Relaxed structures from a DFT study of C on Si's site at the perfect screw dislocation in Si (Fd-3m)

They can include metastable forms and reference structures, such as a clean host or a free molecule. Learned potentials proposed many of the starting structures, and made any amorphous part.

The defect in the dipole's cell (CSi575, charge +2), relaxed in r2SCAN:
576
Lattice="20.3435 -18.8596 1.9249 19.8426 18.8596 -1.9245 0 0 15.3992" pbc="T T T"
Si 28.888 9.804 -0.953
Si 13.28 8.966 -0.694
Si 26.654 9.059 -0.73
Si 13.275 6.61 -0.628
Si 15.5 9.77 -0.556
Si 24.412 13.005 -0.577
Si 17.762 5.875 -0.466
Si 24.456 5.866 -0.504
Si 19.982 6.677 -0.453
Si 19.973 9.036 -0.498
Si 22.197 9.833 -0.537
Si 15.5 12.129 -0.524
Si 22.19 12.196 -0.487
Si 17.719 12.93 -0.449
Si 17.792 3.519 -0.321
Si 24.484 3.483 -0.344
Si 17.698 15.288 -0.313
Si 19.909 16.101 -0.294
Si 13.573 -0.452 0.048
Si 15.741 0.363 -0.027
Si 22.386 0.423 -0.022
Si 39.052 0.382 0.011
Si 19.847 18.455 -0.042
Si 5.594 0.441 0.079
Si 26.516 -0.253 0.264
Si 28.728 0.542 0.3
Si 24.653 -3.503 0.391
Si 13.503 -2.812 0.362
Si 5.484 2.787 0.36
Si 34.52 3.469 0.394
Si 32.299 2.649 0.52
Si 11.317 -3.704 0.646
Si 26.842 -2.629 0.573
Si 7.715 3.513 0.609
Si 11.305 -6.025 0.722
Si 7.707 5.888 0.703
Si 29.135 -6.653 0.835
Si 29.987 6.626 0.852
Si 30.005 8.997 0.923
Si 9.053 -6.694 1.046
Si 9.921 6.659 1.048
Si 9.921 9.024 0.966
Si 31.353 -5.897 1.182
Si 27.726 5.929 1.174
Si 12.157 9.763 1.189
Si 25.547 9.842 1.239
Si 31.343 -3.523 1.279
Si 12.201 2.679 1.349
Si 27.687 3.584 1.255
Si 14.406 5.844 1.342
Si 25.544 12.209 1.299
Si 6.762 -2.665 1.378
Si 16.629 6.642 1.436
Si 23.33 6.688 1.402
Si 16.623 9.001 1.384
Si 23.322 9.051 1.37
Si 18.845 9.802 1.427
Si 14.376 12.912 1.389
Si 4.544 -3.489 1.5
Si 33.574 -2.801 1.53
Si 14.422 3.485 1.492
Si 21.106 5.897 1.476
Si 18.837 12.16 1.471
Si 21.056 12.961 1.46
Si 10.286 -0.549 1.606
Si 25.55 2.46 1.575
Si 18.922 2.736 1.634
Si 21.135 3.539 1.612
Si 21.028 15.319 1.604
Si 33.446 -0.456 1.815
C 25.519 0.448 1.808
Si 23.688 -0.247 1.897
Si 2.193 0.416 1.906
Si 12.407 0.355 1.884
Si 19.004 0.384 1.901
Si 35.678 0.356 1.913
Si 16.794 -0.431 1.952
Si 6.675 -0.339 2.027
Si 19.155 -16.124 2.186
Si 21.365 -15.307 2.204
Si 21.33 -3.476 2.201
Si 16.833 -2.786 2.187
Si 23.555 -2.634 2.242
Si 21.347 -12.949 2.338
Si 19.113 -6.672 2.34
Si 21.336 -5.85 2.348
Si 14.619 -3.591 2.292
Si 35.65 2.701 2.271
Si 4.359 3.576 2.286
Si 16.883 -12.215 2.379
Si 23.564 -12.145 2.411
Si 16.884 -9.851 2.43
Si 23.566 -9.785 2.442
Si 19.108 -9.039 2.386
Si 14.628 -5.95 2.424
Si 14.659 -13.024 2.471
Si 25.79 -6.625 2.511
Si 10.154 -2.774 2.513
Si 12.402 -9.109 2.627
Si 25.784 -8.979 2.579
Si 12.41 -6.755 2.633
Si 28.023 -3.486 2.577
Si 31.154 3.486 2.562
Si 28.021 -5.853 2.706
Si 8.81 2.87 2.656
Si 31.152 5.846 2.702
Si 28.771 0.578 2.779
Si 8.71 0.563 2.932
Si 28.89 9.817 2.9
Si 7.934 -5.871 3.035
Si 11.054 5.854 3.04
Si 32.504 -6.745 3.103
Si 28.911 2.871 3.087
Si 26.662 9.056 3.14
Si 7.945 -3.5 3.155
Si 30.229 -2.771 3.223
Si 11.057 3.486 3.183
Si 13.279 6.635 3.228
Si 26.664 6.694 3.152
Si 13.274 8.998 3.161
Si 24.461 5.867 3.295
Si 19.971 9.03 3.349
Si 15.501 9.779 3.295
Si 22.195 9.826 3.307
Si 15.494 12.137 3.326
Si 24.408 12.995 3.261
Si 34.706 -3.591 3.446
Si 26.597 -0.184 3.43
Si 24.474 3.49 3.429
Si 17.756 5.868 3.381
Si 19.977 6.67 3.391
Si 22.188 12.188 3.36
Si 17.713 12.938 3.403
Si 36.918 -2.787 3.55
Si 3.393 -2.72 3.48
Si 15.565 2.698 3.471
Si 17.781 3.509 3.522
Si 17.69 15.296 3.54
Si 22.245 2.764 3.565
Si 19.902 16.104 3.561
Si 3.24 -0.378 3.822
Si 20.175 -0.397 3.817
Si 36.864 -0.432 3.785
Si 15.615 0.355 3.828
Si 22.392 0.418 3.766
Si 39.073 0.382 3.834
Si 19.827 18.457 3.832
Si 13.386 -0.458 3.93
Si 5.405 0.437 3.898
Si 32.45 0.352 3.859
Si 22.493 -16.093 4.104
Si 18.025 -15.347 4.142
Si 17.966 -3.56 4.121
Si 20.179 -2.745 4.097
Si 30.318 -0.55 4.139
Si 24.641 -3.472 4.22
Si 13.489 -2.804 4.21
Si 5.471 2.797 4.212
Si 18.007 -12.987 4.283
Si 24.686 -12.928 4.337
Si 20.226 -12.177 4.271
Si 20.225 -9.815 4.312
Si 15.761 -6.722 4.334
Si 22.447 -6.644 4.296
Si 17.981 -5.917 4.258
Si 26.809 -2.559 4.281
Si 34.512 3.481 4.256
Si 13.539 -12.242 4.439
Si 15.759 -9.081 4.369
Si 22.445 -9.007 4.351
Si 24.666 -5.836 4.392
Si 32.288 2.677 4.398
Si 26.908 -12.145 4.508
Si 13.54 -9.889 4.506
Si 26.909 -9.79 4.519
Si 11.257 -3.529 4.46
Si 7.655 3.688 4.497
Si 11.265 -5.906 4.556
Si 7.667 6.007 4.569
Si 29.144 -6.679 4.688
Si 30.02 6.65 4.693
Si 29.136 -9.037 4.766
Si 9.926 9.031 4.82
Si 30.02 9.013 4.767
Si 9.048 -6.676 4.901
Si 9.918 6.672 4.896
Si 31.395 -6.019 5.015
Si 27.805 5.88 5.037
Si 31.401 -3.7 5.088
Si 27.811 3.506 5.133
Si 12.156 9.778 5.066
Si 25.533 9.861 5.082
Si 25.53 12.217 5.15
Si 6.772 -2.697 5.198
Si 12.211 2.651 5.226
Si 14.406 5.832 5.189
Si 23.332 6.666 5.232
Si 16.624 8.999 5.232
Si 23.322 9.035 5.208
Si 14.378 12.913 5.249
Si 4.55 -3.505 5.337
Si 14.431 3.468 5.345
Si 21.102 5.901 5.322
Si 16.629 6.637 5.285
Si 18.847 9.801 5.274
Si 18.841 12.161 5.317
Si 21.062 12.965 5.307
Si 33.587 -2.813 5.375
Si 25.577 2.786 5.39
Si 21.039 15.325 5.449
Si 8.69 0.533 5.455
Si 18.91 2.736 5.478
Si 21.118 3.547 5.463
Si 25.675 0.445 5.568
Si 33.64 -0.454 5.685
Si 6.57 -0.372 5.732
Si 16.813 -0.43 5.742
Si 23.462 -0.362 5.747
Si 19.016 0.383 5.702
Si 2.191 0.414 5.805
Si 35.81 0.358 5.764
Si 12.302 0.325 5.876
Si 19.163 -16.125 6.03
Si 21.374 -15.313 6.049
Si 16.834 -2.782 6.023
Si 14.62 -3.59 6.133
Si 21.299 -3.521 6.057
Si 23.512 -2.706 6.1
Si 35.671 2.699 6.113
Si 4.355 3.578 6.141
Si 21.353 -12.954 6.185
Si 16.88 -12.215 6.231
Si 19.1 -9.048 6.237
Si 19.098 -6.688 6.193
Si 21.317 -5.88 6.2
Si 14.658 -13.019 6.331
Si 23.572 -12.148 6.259
Si 16.879 -9.854 6.281
Si 23.568 -9.788 6.289
Si 14.634 -5.947 6.263
Si 12.409 -9.091 6.449
Si 25.793 -9.003 6.421
Si 12.41 -6.732 6.434
Si 25.79 -6.638 6.351
Si 27.987 -3.448 6.357
Si 8.819 2.757 6.364
Si 31.121 3.482 6.44
Si 28.005 -5.829 6.525
Si 10.163 -2.884 6.505
Si 31.135 5.85 6.56
Si 30.351 -0.575 6.664
Si 28.893 9.814 6.746
Si 10.269 -0.578 6.782
Si 7.918 -5.868 6.892
Si 30.242 -2.879 6.925
Si 11.038 5.85 6.886
Si 32.498 -6.726 7.001
Si 7.914 -3.501 7.032
Si 11.027 3.48 7.007
Si 26.656 6.724 6.96
Si 13.28 8.966 7.006
Si 26.657 9.072 6.966
Si 28.915 2.757 7.081
Si 13.276 6.61 7.073
Si 15.501 9.77 7.144
Si 24.413 13.003 7.12
Si 17.765 5.874 7.232
Si 24.442 5.922 7.167
Si 19.984 6.678 7.243
Si 19.974 9.036 7.2
Si 22.201 9.825 7.152
Si 15.499 12.13 7.177
Si 22.192 12.19 7.207
Si 34.702 -3.592 7.301
Si 3.413 -2.721 7.322
Si 15.581 2.706 7.329
Si 24.452 3.57 7.308
Si 17.719 12.93 7.251
Si 36.913 -2.786 7.41
Si 22.24 2.77 7.402
Si 17.791 3.517 7.376
Si 17.697 15.288 7.386
Si 19.909 16.099 7.407
Si 32.387 0.323 7.565
Si 22.295 0.417 7.631
Si 3.368 -0.376 7.681
Si 13.581 -0.45 7.741
Si 20.092 -0.399 7.678
Si 26.665 -0.368 7.657
Si 36.86 -0.435 7.682
Si 15.752 0.362 7.66
Si 39.051 0.382 7.708
Si 19.844 18.454 7.659
Si 5.593 0.442 7.779
Si 20.16 -2.751 7.947
Si 22.487 -16.089 7.965
Si 18.037 -15.342 7.987
Si 17.949 -3.56 7.97
Si 28.776 0.534 7.987
Si 18.012 -12.985 8.13
Si 20.23 -12.178 8.117
Si 22.441 -6.656 8.146
Si 17.968 -5.919 8.109
Si 24.648 -3.494 8.083
Si 13.507 -2.81 8.059
Si 5.484 2.789 8.059
Si 34.522 3.468 8.093
Si 24.688 -12.924 8.196
Si 20.224 -9.82 8.16
Si 15.753 -9.082 8.221
Si 22.445 -9.015 8.2
Si 15.748 -6.722 8.187
Si 24.662 -5.853 8.238
Si 26.865 -2.684 8.221
Si 32.304 2.647 8.217
Si 13.525 -12.232 8.293
Si 11.32 -3.701 8.344
Si 7.715 3.515 8.309
Si 26.903 -12.122 8.405
Si 13.525 -9.867 8.354
Si 26.907 -9.769 8.394
Si 11.309 -6.021 8.42
Si 7.707 5.891 8.403
Si 29.137 -6.646 8.524
Si 29.138 -9.015 8.611
Si 30.017 6.669 8.551
Si 30.022 9.028 8.624
Si 9.055 -6.687 8.743
Si 9.919 6.666 8.749
Si 9.917 9.035 8.668
Si 31.355 -5.896 8.879
Si 27.754 3.686 8.949
Si 27.765 6.004 8.873
Si 12.157 9.765 8.888
Si 25.548 9.846 8.939
Si 31.344 -3.522 8.972
Si 12.204 2.679 9.05
Si 14.409 5.843 9.042
Si 25.546 12.212 8.999
Si 6.763 -2.666 9.076
Si 16.633 6.64 9.135
Si 23.325 6.702 9.104
Si 16.625 9 9.084
Si 23.32 9.06 9.07
Si 18.847 9.801 9.126
Si 14.374 12.912 9.09
Si 4.545 -3.49 9.198
Si 33.576 -2.803 9.227
Si 25.571 2.793 9.234
Si 14.425 3.483 9.192
Si 21.105 5.904 9.177
Si 18.838 12.159 9.171
Si 21.059 12.954 9.159
Si 10.294 -0.548 9.306
Si 18.916 2.737 9.334
Si 21.126 3.546 9.314
Si 21.029 15.313 9.303
Si 33.465 -0.459 9.514
Si 25.511 0.434 9.531
Si 23.346 -0.377 9.609
Si 2.191 0.415 9.606
Si 12.417 0.355 9.583
Si 18.992 0.385 9.6
Si 35.689 0.357 9.613
Si 16.787 -0.429 9.651
Si 6.677 -0.339 9.725
Si 19.155 -16.123 9.886
Si 21.365 -15.306 9.904
Si 21.284 -3.535 9.904
Si 16.835 -2.784 9.886
Si 23.493 -2.719 9.948
Si 21.347 -12.948 10.037
Si 19.091 -6.696 10.04
Si 21.309 -5.891 10.049
Si 14.621 -3.586 9.991
Si 35.652 2.701 9.971
Si 4.359 3.577 9.986
Si 16.88 -12.222 10.078
Si 23.565 -12.143 10.11
Si 16.876 -9.86 10.129
Si 23.566 -9.784 10.141
Si 19.097 -9.056 10.085
Si 14.633 -5.944 10.123
Si 14.657 -13.027 10.171
Si 25.79 -6.618 10.209
Si 10.157 -2.772 10.213
Si 12.415 -9.092 10.327
Si 25.784 -8.975 10.277
Si 12.417 -6.742 10.333
Si 28.037 -3.481 10.273
Si 31.153 3.479 10.261
Si 28.024 -5.848 10.398
Si 8.811 2.87 10.355
Si 31.151 5.843 10.401
Si 28.79 0.562 10.512
Si 8.713 0.563 10.63
Si 28.894 9.826 10.603
Si 7.936 -5.868 10.735
Si 11.054 5.855 10.739
Si 32.502 -6.744 10.804
Si 28.905 2.866 10.789
Si 26.663 9.069 10.845
Si 7.947 -3.498 10.854
Si 30.243 -2.767 10.92
Si 11.057 3.487 10.882
Si 13.28 6.635 10.927
Si 26.664 6.711 10.859
Si 13.274 8.998 10.861
Si 24.442 5.925 11.027
Si 15.501 9.778 10.994
Si 22.197 9.821 11.016
Si 15.493 12.137 11.026
Si 24.409 12.994 10.963
Si 34.704 -3.591 11.147
Si 17.759 5.867 11.084
Si 19.978 6.673 11.094
Si 19.971 9.031 11.05
Si 22.19 12.184 11.063
Si 17.713 12.937 11.103
Si 3.394 -2.722 11.179
Si 15.567 2.698 11.174
Si 17.783 3.508 11.227
Si 24.457 3.571 11.159
Si 17.689 15.295 11.24
Si 36.917 -2.788 11.25
Si 22.246 2.769 11.257
Si 19.902 16.102 11.26
Si 3.24 -0.38 11.521
Si 36.863 -0.433 11.491
Si 26.762 -0.327 11.452
Si 15.625 0.356 11.538
Si 22.298 0.418 11.522
Si 39.071 0.381 11.537
Si 19.827 18.455 11.533
Si 13.394 -0.456 11.635
Si 20.111 -0.399 11.553
Si 5.406 0.436 11.597
Si 32.486 0.352 11.562
Si 22.492 -16.092 11.804
Si 18.026 -15.348 11.842
Si 17.957 -3.566 11.825
Si 20.168 -2.753 11.803
Si 30.364 -0.547 11.837
Si 24.639 -3.479 11.934
Si 13.493 -2.802 11.912
Si 5.471 2.796 11.911
Si 18.006 -12.988 11.984
Si 24.686 -12.926 12.037
Si 20.226 -12.18 11.972
Si 20.222 -9.819 12.012
Si 15.757 -6.725 12.036
Si 22.44 -6.652 11.997
Si 17.975 -5.923 11.96
Si 34.514 3.483 11.956
Si 13.538 -12.245 12.141
Si 15.758 -9.084 12.07
Si 22.443 -9.013 12.053
Si 24.66 -5.842 12.092
Si 26.854 -2.651 12.055
Si 32.292 2.675 12.097
Si 26.908 -12.142 12.208
Si 13.539 -9.89 12.207
Si 26.908 -9.786 12.218
Si 11.26 -3.526 12.161
Si 7.655 3.687 12.195
Si 11.268 -5.902 12.258
Si 7.667 6.007 12.268
Si 29.135 -6.656 12.4
Si 30.017 6.646 12.392
Si 29.131 -9.021 12.47
Si 9.924 9.034 12.519
Si 30.018 9.01 12.467
Si 9.051 -6.67 12.603
Si 9.918 6.674 12.594
Si 31.394 -6.016 12.716
Si 27.801 5.875 12.737
Si 31.403 -3.698 12.789
Si 27.806 3.501 12.834
Si 12.155 9.779 12.765
Si 25.532 9.862 12.79
Si 6.772 -2.697 12.898
Si 12.211 2.65 12.926
Si 14.406 5.832 12.889
Si 16.624 8.998 12.932
Si 23.32 9.04 12.93
Si 25.53 12.218 12.854
Si 14.377 12.913 12.949
Si 4.551 -3.506 13.037
Si 14.431 3.468 13.046
Si 21.1 5.903 13.028
Si 16.629 6.637 12.986
Si 23.329 6.671 12.974
Si 18.847 9.801 12.975
Si 18.841 12.161 13.017
Si 21.062 12.965 13.008
Si 33.588 -2.813 13.078
Si 25.573 2.778 13.088
Si 21.039 15.325 13.149
Si 8.69 0.532 13.152
Si 18.916 2.735 13.184
Si 21.123 3.549 13.161
Si 33.639 -0.456 13.403
Si 6.571 -0.373 13.431
Si 25.679 0.448 13.441
Si 16.813 -0.429 13.469
Si 23.466 -0.366 13.451
Si 2.191 0.413 13.505
Si 19.015 0.385 13.451
Si 35.808 0.357 13.475
Si 12.302 0.324 13.577
Si 19.162 -16.126 13.731
Si 16.833 -2.783 13.73
Si 21.373 -15.314 13.75
Si 14.62 -3.591 13.837
Si 21.297 -3.524 13.76
Si 23.511 -2.71 13.811
Si 35.67 2.699 13.814
Si 4.355 3.576 13.841
Si 21.353 -12.955 13.886
Si 16.881 -12.214 13.932
Si 19.1 -9.049 13.939
Si 19.097 -6.689 13.894
Si 21.315 -5.882 13.902
Si 14.659 -13.019 14.032
Si 23.571 -12.149 13.96
Si 16.878 -9.854 13.983
Si 23.566 -9.79 13.991
Si 14.634 -5.948 13.966
Si 12.408 -9.093 14.15
Si 25.792 -9.005 14.122
Si 12.409 -6.734 14.136
Si 25.786 -6.642 14.054
Si 27.986 -3.437 14.12
Si 8.818 2.756 14.062
Si 31.117 3.475 14.139
Si 10.163 -2.884 14.206
Si 27.993 -5.821 14.256
Si 31.13 5.841 14.259
Si 30.306 -0.578 14.36
Si 10.267 -0.578 14.481
Si 7.917 -5.867 14.595
Si 30.249 -2.882 14.63
Si 11.038 5.848 14.582
Si 32.497 -6.725 14.702
Si 7.914 -3.5 14.734
Si 11.026 3.48 14.705
Si 26.651 6.706 14.665
Si 28.907 2.748 14.78
Si 34.701 -3.592 15.004
Si 3.413 -2.722 15.022
Si 15.582 2.706 15.03
Si 36.912 -2.786 15.111
Si 22.25 2.764 15.095
Si 32.352 0.324 15.269
Si 3.369 -0.377 15.38
Si 20.155 -0.393 15.413
Si 36.86 -0.435 15.389
Si 22.487 -16.091 15.665
Si 18.036 -15.342 15.688
Si 17.956 -3.556 15.674
Si 20.17 -2.743 15.653
Si 18.013 -12.984 15.831
Si 20.23 -12.177 15.818
Si 22.442 -6.654 15.847
Si 17.973 -5.915 15.811
Si 24.688 -12.926 15.896
Si 20.226 -9.818 15.861
Si 15.752 -9.082 15.922
Si 22.444 -9.013 15.902
Si 15.751 -6.721 15.889
Si 24.662 -5.859 15.941
Si 13.521 -12.235 15.994
Si 26.903 -12.124 16.105
Si 13.523 -9.87 16.055
Si 26.907 -9.773 16.094
Si 29.139 -9.02 16.315
